Relaxed structures from a DFT study of these cases:
- an In vacancy with added H near the interface of amorphous Al2O3 on amorphous In3GaZn2O8
- an In vacancy near the interface of amorphous Al2O3 on amorphous In3GaZn2O8

They can include metastable forms and reference structures, such as a clean host or a free molecule. Learned potentials proposed many of the starting structures, and made any amorphous part.

A periodic cell (Al52Ga10In29O158Zn20, charge -3), relaxed in r2SCAN:
269
Lattice="11 0 0 0 11 0 0 0 26.1985" pbc="T T T"
O 7.552 9.48 0.229
O 0.342 10.069 0.2
In 8.242 3.533 0.393
In 2.561 3.766 0.642
O 5.552 7.181 0.62
Zn 6.966 0.241 0.838
Zn 3.595 0.355 0.781
O 9.218 5.201 1.026
O 5.967 3.195 1.132
Ga 5.739 5.286 1.052
In 3.474 7.479 1.114
O 1.313 7.731 1.15
In 9.396 9.102 1.097
O 3.857 5.242 1.402
In 0.092 6.024 1.446
Zn 0.047 2.442 1.632
O 9.177 2.274 1.725
O 3.267 9.692 1.752
O 3.275 2.058 1.896
Zn 1.331 9.724 1.974
O 1.03 4.016 2.265
O 5.851 0.131 2.417
O 9.446 7.502 2.43
O 0.861 0.817 2.56
O 8.844 10.539 2.557
O 6.527 5.662 2.749
In 5.337 2.131 2.796
Zn 8.459 5.735 2.756
O 3.913 7.281 3.17
Zn 4.14 5.215 3.43
Ga 10.319 0.108 3.506
Ga 2.335 1.583 3.486
Zn 8.862 2.748 3.569
O 0.56 6.535 3.631
O 0.238 9.462 3.636
In 4.255 9.479 3.618
O 7.155 1.985 3.947
O 9.443 4.523 4.043
O 4.75 3.558 4.151
Ga 10.167 7.748 4.168
O 6.147 8.942 4.186
In 7.247 10.735 4.202
O 3.566 0.427 4.268
In 0.653 4.457 4.345
Zn 2.299 7.149 4.329
O 10.022 1.5 4.609
In 6.419 6.909 4.621
O 2.669 5.313 4.819
O 1.756 2.619 4.884
O 8.523 7.157 5.035
O 2.923 8.751 5.231
Zn 1.152 9.508 5.425
O 8.805 10.18 5.615
In 6.299 2.919 5.653
O 6.839 5.035 5.707
O 10.808 8.141 5.919
O 6.303 0.541 5.993
Zn 4.275 0.6 6.087
In 8.954 5.004 6.121
In 3.116 4.071 6.34
O 0.129 4.926 6.314
O 5.123 6.96 6.281
In 9.196 1.056 6.523
Zn 1.218 1.655 6.561
O 4.472 2.494 6.603
O 8.148 2.968 6.718
O 1.108 10.719 6.873
In 8.83 8.455 6.974
Zn 0.364 6.64 7.137
In 3.891 8.301 7.195
Zn 5.868 5.557 7.404
O 10.626 2.104 7.49
O 4.263 10.348 7.569
O 9.363 6.457 7.675
O 2.115 2.927 7.762
O 1.771 7.832 7.882
In 6.402 10.785 8.033
O 4.159 4.837 8.143
O 7.151 8.783 8.175
Ga 0.924 9.531 8.258
O 8.364 0.585 8.403
In 4.014 2.665 8.757
O 10.158 9.197 8.789
O 5.959 1.812 8.852
In 7.794 2.829 8.864
O 6.896 4.823 8.861
In 0.376 3.061 9.143
Zn 8.593 5.681 9.316
O 4.328 8.117 9.276
O 9.458 3.906 9.733
O 3.21 1.118 9.883
Zn 2.318 7.566 9.9
O 1.747 9.709 9.889
In 3.892 10.151 9.93
In 9.232 0.083 10.229
O 5.988 10.44 10.15
In 4.737 5.385 10.251
In 6.49 8.332 10.324
O 10.816 1.374 10.387
O 1.813 3.775 10.417
O 8.548 7.254 10.447
Ga 10.17 8.096 10.36
O 0.513 6.937 10.612
Zn 1.509 0.529 10.692
O 4.63 3.329 10.728
Zn 5.952 1.553 10.871
O 7.961 1.709 10.883
O 3.099 6.325 11.076
O 6.14 6.48 11.213
Ga 3.025 2.891 11.634
O 9.926 9.548 11.557
In 9.296 2.966 11.848
In 1.418 5.361 11.876
O 3.735 9.824 12.024
Zn 7.886 6.365 12.128
O 2.084 1.45 12.284
O 6.724 8.976 12.372
O 10.87 4.035 12.511
O 5.289 1.333 12.664
O 8.088 4.537 12.68
Zn 5.462 10.385 12.763
O 2.929 4.187 12.917
O 10.019 1.431 13.316
Ga 9.937 8.912 13.311
In 2.604 9.118 13.519
Ga 0.867 1.375 13.605
O 8.741 7.476 13.572
Zn 4.032 5.402 13.829
O 0.636 8.269 13.763
Ga 5.736 2.243 14.141
O 3.558 7.303 14.052
O 5.626 4.107 14.165
Al 0.019 4.158 14.248
O 0.951 5.602 14.167
Al 7.446 4.231 14.267
In 7.043 8.466 14.386
O 1.381 10.804 14.382
O 7.592 2.458 14.503
O 6.194 10.339 14.652
O 0.945 2.774 14.796
O 9.434 9.935 14.796
Al 0.764 7.045 15.045
In 9.099 1.108 15.179
O 9.579 4.386 15.308
O 7.343 5.629 15.428
O 3.055 9.284 15.68
O 5.2 1.599 15.854
O 10.225 7.234 15.938
Al 3.664 7.565 15.866
O 5.66 7.633 15.905
O 4.063 5.719 15.998
Al 9 5.956 16.034
Al 1.787 10.451 16.063
Al 6.077 0.064 16.204
O 1.939 6.856 16.319
Al 9.745 8.953 16.268
O 2.95 3.435 16.433
Al 5.776 5.801 16.39
Al 1.273 2.573 16.558
O 8.082 8.468 16.594
O 7.759 0.407 16.723
O 10.388 1.982 16.74
Al 2.435 5.128 16.668
O 2.047 1.002 16.829
Al 4.519 2.856 16.934
O 0.304 9.685 16.877
O 0.644 4.281 17.068
Al 9.804 3.607 17.248
O 5.74 4.135 17.245
Al 6.546 8.28 17.422
O 5.491 9.858 17.374
O 8.909 5.189 17.655
O 8.055 2.887 17.777
O 3.902 7.733 17.882
O 6.613 6.395 17.961
Al 7.268 4.435 18.112
Al 7.908 1.229 18.275
Al 4.111 9.384 18.34
O 2.622 10.217 18.307
O 4.226 1.949 18.417
O 2.551 5.27 18.453
Al 0.852 9.604 18.605
Al 2.562 1.067 18.652
O 1.442 2.513 18.735
Al 2.692 6.943 18.892
Al 1.077 4.348 19.001
O 10.216 3.484 19.135
O 1.315 7.989 19.139
O 6.489 0.619 19.172
O 6.812 8.565 19.209
O 10.143 9.088 19.23
O 9.298 0.873 19.326
Al 10.868 1.835 19.44
O 0.744 0.176 19.523
O 0.048 5.755 19.451
Al 7.195 6.836 19.653
Al 5.067 1.551 19.946
O 7.465 4.725 19.875
Al 9.422 5.035 19.858
Al 10.65 7.442 19.871
O 8.904 6.814 20.012
O 4.546 9.379 20.152
Al 6.384 10.021 20.247
Al 9.476 10.35 20.222
O 3.328 0.907 20.41
O 3.401 6.806 20.526
O 5.915 6.422 20.85
O 1.823 4.289 20.869
O 5.874 2.855 20.958
O 7.968 10.203 21.053
O 0.425 1.894 21.218
Al 6.127 4.665 21.282
Al 4.803 7.789 21.278
Al 0.941 0.186 21.384
O 5.561 0.384 21.382
O 2.07 9.833 21.547
Al 3.783 10.507 21.464
O 9.793 4.652 21.586
Al 2.909 5.496 21.587
O 0.118 7.457 21.599
O 10.401 10.409 21.712
O 6.15 8.786 21.997
Al 1.337 3.088 22.051
O 4.333 4.598 22.191
Al 6.474 1.71 22.281
Al 1.676 8.151 22.365
Al 0.065 5.764 22.464
O 3.595 8.256 22.584
Al 7.542 9.583 22.642
O 8.139 2.292 22.677
O 7.152 4.86 22.816
O 1.845 6.29 22.76
Al 8.793 4.093 22.938
O 2.728 2.416 22.998
O 0.587 4.029 23.3
O 3.959 10.917 23.288
O 0.977 0.412 23.436
Al 10.451 10.023 23.412
Al 4.109 3.415 23.494
O 8.967 8.921 23.465
O 7.016 0.09 23.571
O 5.558 2.399 23.677
O 9.799 5.909 23.739
Al 2.616 0.855 23.864
O 0.722 8.798 23.852
O 4.968 6.426 24.108
Al 8.491 1.483 24.247
Al 6.524 5.765 24.225
Al 4.108 7.898 24.211
Al 5.388 10.799 24.344
Al 9.224 7.397 24.402
O 9.801 0.328 24.563
O 9.302 3.378 24.585
O 7.522 7.128 24.823
O 5.344 9.098 24.818
Al 0.039 3.85 24.943
O 3.981 3.402 25.281
O 2.784 8.046 25.35
Al 0.504 0.612 25.361
O 2.327 0.631 25.549
Al 5.651 2.58 25.588
O 6.58 4.625 25.576
Al 0.984 8.407 25.622
O 7.435 1.786 25.654
O 5.156 0.765 25.818
O 10.224 7.777 25.798
Al 6.52 8.219 25.819
O 0.413 2.334 25.856
O 0.985 4.953 25.952

A periodic cell (Al52Ga10In29O158Zn20, charge -3), relaxed in r2SCAN:
269
Lattice="11 0 0 0 11 0 0 0 26.1985" pbc="T T T"
O 7.534 9.477 0.227
O 0.333 10.062 0.186
In 8.228 3.529 0.4
In 2.54 3.767 0.636
O 5.541 7.172 0.612
Zn 6.959 0.242 0.847
Zn 3.587 0.366 0.779
O 9.204 5.205 1.018
Ga 5.727 5.279 1.046
O 5.947 3.189 1.139
In 3.463 7.475 1.093
O 1.302 7.723 1.138
In 9.376 9.089 1.103
O 3.843 5.242 1.383
In 0.081 6.018 1.452
Zn 0.022 2.462 1.632
O 3.26 9.692 1.727
O 9.153 2.289 1.751
O 3.269 2.068 1.893
Zn 1.326 9.719 1.95
O 1.006 4.031 2.267
O 5.835 0.147 2.417
O 9.408 7.503 2.45
O 0.852 0.826 2.532
O 8.832 10.55 2.542
O 6.51 5.647 2.74
In 5.316 2.145 2.82
Zn 8.445 5.721 2.755
O 3.897 7.291 3.147
Zn 4.119 5.236 3.4
Ga 10.317 0.118 3.479
Ga 2.322 1.574 3.466
Zn 8.842 2.77 3.599
O 0.539 6.553 3.625
O 0.233 9.472 3.606
In 4.273 9.475 3.58
O 7.13 1.99 3.962
O 9.418 4.547 4.068
O 6.176 8.921 4.092
O 3.56 0.419 4.246
O 4.696 3.577 4.181
Ga 10.155 7.757 4.178
In 7.251 10.723 4.19
Zn 2.291 7.163 4.32
In 0.614 4.48 4.362
O 10.027 1.504 4.589
In 6.434 6.913 4.625
O 2.627 5.32 4.76
O 1.754 2.625 4.858
O 8.526 7.184 5.082
O 2.974 8.752 5.227
Zn 1.193 9.503 5.368
O 8.831 10.171 5.598
In 6.322 2.938 5.675
O 6.826 5.038 5.665
O 10.847 8.166 5.905
O 6.329 0.458 5.996
Zn 4.299 0.542 6.062
In 3.201 3.969 6.162
In 8.908 5.05 6.188
O 0.085 4.926 6.345
O 5.281 7.102 6.365
In 9.206 1.041 6.497
Zn 1.251 1.649 6.535
O 4.525 2.392 6.583
O 8.199 2.936 6.668
O 1.171 10.727 6.802
In 8.827 8.486 6.974
Zn 0.399 6.663 7.125
In 3.932 8.347 7.215
O 10.659 2.009 7.516
Zn 5.865 5.586 7.462
O 4.26 10.405 7.634
O 2.163 2.914 7.715
O 9.447 6.564 7.698
O 4.157 4.814 7.857
O 1.81 7.898 7.865
In 6.422 10.842 8.069
O 7.186 8.849 8.243
Ga 0.942 9.59 8.207
O 8.392 0.631 8.418
O 7.221 4.831 8.57
In 4.11 2.842 8.71
In 7.902 2.856 8.848
O 10.179 9.319 8.792
O 6.013 1.886 8.869
In 0.448 3.091 9.046
Zn 8.723 5.741 9.33
O 4.329 8.235 9.331
O 9.602 3.968 9.787
Zn 2.368 7.685 9.838
O 1.774 9.835 9.834
In 3.904 10.296 9.933
O 3.235 1.327 10.001
In 9.303 0.152 10.231
O 5.992 10.509 10.202
Ga 10.165 8.168 10.31
In 6.433 8.326 10.292
O 10.857 1.487 10.443
O 1.833 3.829 10.384
O 0.488 6.955 10.389
O 8.562 7.309 10.467
Zn 1.503 0.551 10.746
O 4.703 3.404 10.714
Zn 6.055 1.608 10.876
O 8.056 1.795 10.894
O 6.247 6.406 11.152
In 4.561 5.381 11.27
O 2.971 6.668 11.298
Ga 3.059 2.785 11.49
O 10.006 9.57 11.587
In 1.353 5.432 11.657
In 9.454 3.068 11.848
O 3.658 9.91 12.031
Zn 7.957 6.379 12.132
O 2.053 1.511 12.337
O 6.575 8.891 12.374
O 5.3 1.361 12.64
O 3.107 4.341 12.645
O 10.922 4.361 12.688
O 8.112 4.533 12.672
Zn 5.429 10.404 12.741
O 10.03 1.52 13.32
Ga 10 8.868 13.331
In 2.606 9.022 13.489
O 8.738 7.5 13.574
Ga 0.856 1.312 13.654
O 0.656 8.043 13.755
O 5.599 4.1 14.127
Zn 3.808 5.273 14.132
Ga 5.736 2.227 14.15
Al 7.43 4.229 14.246
O 3.462 7.246 14.153
Al 0.141 4.173 14.414
In 7.034 8.476 14.377
O 1.311 10.692 14.353
O 7.578 2.468 14.528
O 6.222 10.37 14.625
O 0.972 2.701 14.834
O 9.477 9.924 14.79
O 1.335 5.373 14.855
In 9.084 1.113 15.178
Al 0.862 7.026 15.213
O 9.617 4.397 15.32
O 7.339 5.603 15.43
O 3.101 9.318 15.653
O 5.178 1.598 15.854
Al 3.685 7.606 15.946
O 5.657 7.618 15.892
O 10.239 7.203 15.956
Al 1.786 10.415 16.049
O 4.024 5.717 16.058
Al 8.996 5.928 16.056
Al 6.069 0.065 16.194
Al 9.744 8.934 16.272
O 2.918 3.428 16.433
Al 5.766 5.79 16.404
Al 1.261 2.529 16.62
Al 2.287 5.126 16.598
O 1.969 7.025 16.573
O 8.075 8.451 16.573
O 7.752 0.394 16.718
O 10.361 1.948 16.745
O 2.041 0.958 16.823
Al 4.482 2.851 16.95
O 0.312 9.649 16.874
O 0.583 4.218 17.136
O 5.726 4.12 17.239
Al 9.785 3.568 17.296
Al 6.538 8.27 17.422
O 5.494 9.855 17.356
O 8.89 5.157 17.67
O 8.035 2.858 17.794
O 3.987 7.739 17.907
O 6.61 6.384 17.955
Al 7.249 4.407 18.121
Al 7.896 1.196 18.285
O 2.622 10.182 18.312
O 4.208 1.922 18.421
O 2.514 5.237 18.413
Al 4.134 9.393 18.364
Al 0.847 9.576 18.612
Al 2.548 1.024 18.667
O 1.421 2.467 18.724
Al 2.661 6.932 18.782
Al 1.072 4.323 19.019
O 6.475 0.593 19.18
O 10.186 3.445 19.175
O 1.305 7.977 19.175
O 6.807 8.557 19.206
O 10.126 9.064 19.219
O 9.29 0.836 19.328
O 0.743 0.148 19.529
Al 10.853 1.803 19.462
O 0.029 5.728 19.463
Al 7.182 6.823 19.652
O 7.445 4.708 19.878
Al 9.403 5.014 19.871
Al 10.64 7.42 19.877
Al 5.055 1.531 19.953
O 8.889 6.796 20.009
O 4.543 9.378 20.159
Al 9.465 10.316 20.229
Al 6.377 9.999 20.271
O 3.317 0.885 20.416
O 3.388 6.788 20.458
O 1.819 4.248 20.845
O 5.903 6.409 20.844
O 5.859 2.84 20.956
O 7.961 10.188 21.068
O 0.42 1.869 21.226
Al 4.775 7.767 21.246
Al 6.103 4.652 21.282
Al 0.935 0.163 21.398
O 5.549 0.373 21.393
Al 2.896 5.488 21.528
Al 3.775 10.49 21.478
O 9.77 4.644 21.598
O 0.081 7.447 21.609
O 2.064 9.813 21.553
O 10.395 10.383 21.714
O 6.135 8.773 21.981
Al 1.331 3.072 22.052
O 4.316 4.592 22.169
Al 6.455 1.701 22.287
Al 1.657 8.129 22.351
Al 0.045 5.753 22.467
O 3.584 8.222 22.564
O 8.123 2.275 22.676
O 1.833 6.267 22.715
Al 7.521 9.565 22.653
O 7.134 4.847 22.815
Al 8.766 4.068 22.937
O 2.723 2.408 22.995
O 0.576 4.017 23.294
O 3.944 10.901 23.296
O 0.973 0.396 23.437
Al 10.436 10.005 23.417
Al 4.095 3.422 23.49
O 8.95 8.908 23.474
O 6.999 0.077 23.577
O 5.545 2.403 23.676
O 9.801 5.896 23.76
O 0.705 8.777 23.845
Al 2.608 0.853 23.869
O 4.95 6.399 24.111
Al 6.511 5.751 24.226
Al 4.098 7.877 24.195
Al 8.476 1.473 24.252
Al 9.212 7.384 24.41
Al 5.374 10.785 24.351
O 9.789 0.321 24.557
O 9.281 3.367 24.581
O 7.508 7.114 24.821
O 5.335 9.078 24.805
Al 0.016 3.853 24.936
O 3.965 3.402 25.277
O 2.771 8.035 25.331
Al 0.489 0.612 25.361
O 2.312 0.649 25.554
Al 5.635 2.579 25.59
O 6.567 4.606 25.573
Al 0.97 8.397 25.615
O 7.423 1.779 25.661
O 5.143 0.762 25.813
O 10.206 7.774 25.806
Al 6.509 8.21 25.818
O 0.382 2.334 25.855
O 0.97 4.951 25.944

A periodic cell (Al52Ga10In29O158Zn20, charge -3), relaxed in r2SCAN:
269
Lattice="11 0 0 0 11 0 0 0 26.1985" pbc="T T T"
O 7.603 9.561 0.239
O 0.329 10.068 0.182
In 8.211 3.569 0.336
O 5.545 7.239 0.631
In 2.544 3.744 0.678
Zn 3.604 0.338 0.771
Zn 7.482 0.42 1.112
O 5.946 3.221 1.107
O 9.224 5.147 1.093
Ga 5.727 5.333 1.051
In 3.453 7.488 1.112
O 1.298 7.736 1.147
In 9.435 9.082 1.069
O 3.841 5.255 1.4
In 0.082 6.015 1.432
O 9.036 2.166 1.639
Zn 10.959 2.303 1.662
O 3.239 9.7 1.756
O 3.265 2.035 1.909
Zn 1.293 9.8 1.983
O 0.964 3.901 2.256
O 5.962 0.178 2.373
O 9.45 7.483 2.386
O 8.859 10.56 2.497
O 0.815 0.747 2.637
In 5.335 2.135 2.764
O 6.482 5.69 2.777
Zn 8.418 5.751 2.776
O 3.882 7.279 3.165
Zn 4.168 5.223 3.426
Ga 2.311 1.538 3.482
Zn 8.854 2.747 3.492
O 0.549 6.477 3.61
O 0.213 9.399 3.641
In 4.201 9.438 3.618
Ga 10.187 10.998 3.741
O 7.156 2.022 3.95
O 9.414 4.504 4.035
O 4.762 3.556 4.142
Ga 10.183 7.709 4.115
O 6.098 8.943 4.195
In 7.167 10.747 4.186
O 3.594 0.407 4.252
In 0.63 4.381 4.318
Zn 2.282 7.098 4.323
O 10.06 1.619 4.589
In 6.399 6.935 4.684
O 2.64 5.259 4.769
O 1.783 2.578 4.899
O 8.53 7.126 4.956
O 2.886 8.716 5.226
O 8.976 10.303 5.313
Zn 1.133 9.474 5.424
In 6.288 2.95 5.629
O 6.841 5.064 5.763
O 10.782 8.099 5.909
O 6.349 0.563 6
Zn 4.316 0.613 6.054
In 8.961 4.975 6.101
O 4.943 6.821 6.219
In 3.091 4.047 6.312
O 0.134 4.879 6.298
In 9.129 1.114 6.473
Zn 1.187 1.617 6.549
O 4.476 2.492 6.595
O 8.101 2.992 6.775
In 8.855 8.405 6.859
O 1.071 10.675 6.872
Zn 0.353 6.59 7.125
In 3.896 8.288 7.15
Zn 5.814 5.531 7.415
O 10.603 2.028 7.511
O 6.982 8.752 7.456
O 4.217 10.346 7.531
O 2.087 2.905 7.739
O 9.339 6.406 7.654
O 1.741 7.807 7.868
In 6.405 10.66 8.017
O 4.13 4.788 8.153
Ga 0.867 9.489 8.259
O 8.349 0.496 8.355
In 3.998 2.652 8.727
O 10.107 9.13 8.797
O 5.917 1.707 8.854
In 7.726 2.768 8.897
O 6.771 4.814 8.982
In 0.349 3.051 9.119
Zn 8.547 5.644 9.297
O 4.191 8.168 9.284
O 9.401 3.853 9.694
Zn 2.339 7.45 9.831
In 3.784 10.271 9.76
O 3.088 1.187 9.881
O 1.688 9.77 9.876
O 5.889 10.316 10.127
In 9.202 0.007 10.193
In 4.881 5.224 10.278
O 10.711 1.401 10.422
O 1.801 3.746 10.402
Ga 10.157 8.016 10.379
O 8.611 7.103 10.496
O 0.597 6.952 10.647
Zn 1.387 0.544 10.695
O 4.645 3.208 10.735
Zn 5.924 1.426 10.882
O 7.923 1.631 10.883
O 3.216 6.25 11.012
In 5.538 8.303 11.046
O 6.033 6.383 11.537
O 9.928 9.511 11.547
Ga 3.006 2.841 11.614
In 9.312 2.903 11.818
In 1.468 5.338 11.857
O 3.894 9.604 11.947
Zn 7.93 6.359 12.146
O 2.08 1.389 12.286
O 10.903 3.974 12.47
O 6.688 9.047 12.566
O 5.24 1.353 12.716
O 8.125 4.497 12.662
O 2.967 4.161 12.893
Zn 5.458 10.485 12.977
O 10.028 1.403 13.346
Ga 9.946 8.912 13.309
In 2.626 9.118 13.507
Ga 0.876 1.363 13.63
O 8.754 7.488 13.597
Zn 4.115 5.409 13.749
O 0.658 8.287 13.755
O 3.618 7.308 14.012
O 0.925 5.611 14.099
Ga 5.745 2.278 14.182
Al 0.017 4.148 14.203
O 5.668 4.13 14.162
Al 7.507 4.235 14.268
O 1.446 10.797 14.387
O 7.599 2.455 14.526
In 7.125 8.505 14.522
O 0.959 2.785 14.791
O 9.437 9.923 14.81
O 6.24 10.387 14.768
Al 0.764 7.039 15.012
In 9.1 1.108 15.207
O 9.57 4.393 15.256
O 7.36 5.649 15.426
O 3.104 9.284 15.655
Al 3.696 7.562 15.843
O 5.214 1.633 15.897
O 10.241 7.236 15.935
O 5.681 7.653 15.94
O 4.092 5.731 15.989
Al 9.023 5.949 16.02
Al 1.842 10.449 16.085
Al 6.096 0.117 16.305
O 1.961 6.857 16.26
Al 9.779 8.955 16.288
O 2.959 3.455 16.435
Al 5.8 5.815 16.396
Al 1.281 2.594 16.559
O 8.105 8.492 16.633
O 10.398 1.999 16.744
Al 2.461 5.149 16.66
O 7.793 0.425 16.779
O 2.056 1.022 16.827
O 0.336 9.69 16.875
Al 4.522 2.889 16.965
O 0.643 4.298 17.062
Al 9.816 3.613 17.276
O 5.754 4.158 17.264
O 5.506 9.87 17.424
Al 6.561 8.289 17.465
O 8.925 5.197 17.639
O 8.068 2.908 17.805
O 3.905 7.737 17.889
O 6.636 6.409 17.978
Al 7.283 4.46 18.128
Al 7.93 1.258 18.322
O 2.634 10.223 18.269
O 4.224 1.969 18.434
O 2.557 5.291 18.446
Al 4.118 9.383 18.363
Al 0.867 9.619 18.608
Al 2.558 1.077 18.661
O 1.453 2.538 18.733
Al 2.707 6.954 18.912
Al 1.088 4.367 19.003
O 10.229 3.5 19.146
O 1.328 8.002 19.135
O 6.495 0.643 19.184
O 6.829 8.573 19.241
O 10.158 9.108 19.227
O 9.324 0.891 19.353
O 0.057 5.77 19.45
O 0.786 0.202 19.511
Al 10.89 1.854 19.457
Al 7.211 6.84 19.68
O 7.484 4.754 19.891
Al 9.438 5.05 19.884
Al 10.666 7.457 19.876
Al 5.066 1.567 19.96
O 8.923 6.831 20.024
O 4.549 9.389 20.165
Al 9.479 10.358 20.231
Al 6.387 10.035 20.27
O 3.331 0.907 20.414
O 3.405 6.818 20.543
O 1.824 4.308 20.879
O 5.92 6.438 20.864
O 5.875 2.882 20.956
O 7.975 10.225 21.065
O 0.445 1.91 21.221
Al 6.123 4.686 21.31
Al 4.809 7.801 21.3
Al 0.966 0.203 21.391
O 5.567 0.407 21.39
O 2.078 9.835 21.536
Al 3.788 10.514 21.482
O 9.81 4.654 21.597
Al 2.91 5.511 21.606
O 0.135 7.468 21.6
O 10.424 10.42 21.698
O 6.155 8.81 22
Al 1.343 3.106 22.069
O 4.335 4.614 22.198
Al 6.465 1.748 22.285
Al 1.688 8.164 22.373
Al 0.069 5.778 22.48
O 3.603 8.277 22.596
O 8.133 2.317 22.685
Al 7.545 9.602 22.654
O 7.153 4.894 22.837
O 1.848 6.303 22.779
O 2.736 2.436 23.012
Al 8.796 4.129 22.961
O 0.59 4.041 23.323
O 3.966 10.928 23.289
O 0.995 0.427 23.42
O 8.983 8.942 23.448
Al 10.465 10.035 23.397
Al 4.108 3.448 23.518
O 7.025 0.11 23.579
O 5.558 2.436 23.68
O 9.765 5.934 23.713
O 0.733 8.817 23.848
Al 2.632 0.873 23.882
O 4.962 6.443 24.089
Al 8.441 1.443 24.231
Al 6.533 5.829 24.241
Al 4.125 7.924 24.226
Al 9.216 7.423 24.39
Al 5.393 10.821 24.371
O 9.8 0.339 24.537
O 9.303 3.421 24.596
O 7.516 7.207 24.831
O 5.357 9.122 24.829
Al 0.041 3.83 24.967
Al 0.492 0.613 25.347
O 3.969 3.429 25.297
O 2.788 8.064 25.349
O 2.3 0.637 25.557
O 7.411 1.797 25.639
Al 5.606 2.529 25.607
O 6.612 4.74 25.619
Al 0.991 8.411 25.619
O 5.058 0.806 25.774
O 10.244 7.754 25.773
O 0.372 2.314 25.885
Al 6.541 8.306 25.872
O 0.985 4.941 25.968
